Relaxed point defects in Ca2LuSbO6 (P21/c)

Each is one defect in a periodic cell, named by the atoms that it adds and removes. Nearby atoms may have rearranged, and its site needn't be the most stable one. Unless it was free, the lattice is the bulk crystal's, which may come from another functional.

One O vacancy (Ca16Lu8O47Sb8), relaxed in r2SCAN:
79
Lattice="-11.1252 0 -0.0026 -5.5454 5.7532 7.9891 11.0908 0 -15.9783" pbc="T T T"
O -0.652 0.221 -13.857
O 4.953 0.253 -13.849
O 1.57 1.1 -12.42
O 7.156 1.079 -12.375
Sb 5.548 0.003 -11.965
Lu -2.808 2.879 -11.97
Lu 2.772 2.877 -11.98
O 4.516 1.627 -11.455
O -1.025 1.659 -11.519
Ca -2.692 0.293 -9.992
Ca 2.845 0.298 -9.981
Ca -0.101 3.196 -9.958
Ca 5.476 3.206 -9.981
O -3.385 2.612 -9.866
O 2.163 2.632 -9.869
O 3.775 4.518 -8.484
O -1.165 1.814 -8.393
O 4.386 1.79 -8.423
O -1.797 4.529 -8.427
Lu 0.003 0.011 -7.997
Lu 5.527 0.092 -8.017
Sb -2.8 2.86 -7.979
Sb 2.753 2.894 -7.991
Lu -5.58 5.737 -7.975
O -4.44 3.899 -7.586
O 1.145 3.987 -7.57
O -3.77 1.157 -7.517
O 1.784 1.23 -7.522
O -2.224 3.097 -6.089
O 3.365 3.129 -6.117
Ca -5.506 2.588 -5.951
Ca 0.057 2.585 -6.006
Ca -2.863 5.468 -6.002
Ca 2.659 5.454 -5.986
O -6.136 0.219 -5.906
O -0.555 0.243 -5.884
O -4.53 4.126 -4.496
O 1.008 4.107 -4.472
O -3.967 1.095 -4.393
O 1.603 1.084 -4.436
Sb 0.011 0.003 -3.987
Lu -2.808 2.896 -3.975
Lu 2.77 2.875 -3.996
Sb -5.564 5.742 -3.986
O -1.042 1.644 -3.552
O -6.574 1.662 -3.552
O -7.16 4.655 -3.565
O -1.594 4.656 -3.545
Ca -0.091 3.144 -2.07
O -4.942 5.51 -2.115
O 0.621 5.472 -2.078
Ca -2.718 0.312 -1.994
O -8.966 2.602 -1.959
Ca -8.278 0.357 -1.942
O -3.376 2.66 -1.869
Ca -5.716 3.178 -1.925
O -7.226 4.543 -0.536
O -6.854 1.819 -0.361
O -1.163 1.785 -0.425
O -1.673 4.5 -0.449
Lu -5.603 0.044 0.005
Sb -2.757 2.878 0.012
Sb -8.502 3.002 0.037
O -4.327 4.001 0.448
O -9.415 1.174 0.512
O -3.815 1.246 0.467
O -2.161 3.098 1.904
Ca -5.506 2.607 1.962
O -7.701 3.173 1.965
Ca -2.85 5.443 2.013
Ca -11.054 2.479 2.074
Ca -8.322 5.502 2.114
O -10.09 4.113 3.487
O -4.539 4.09 3.545
Sb -11.119 5.752 3.993
O -12.728 4.678 4.422
O -7.161 4.691 4.426
O -10.538 5.521 5.888
O -4.956 5.522 5.889
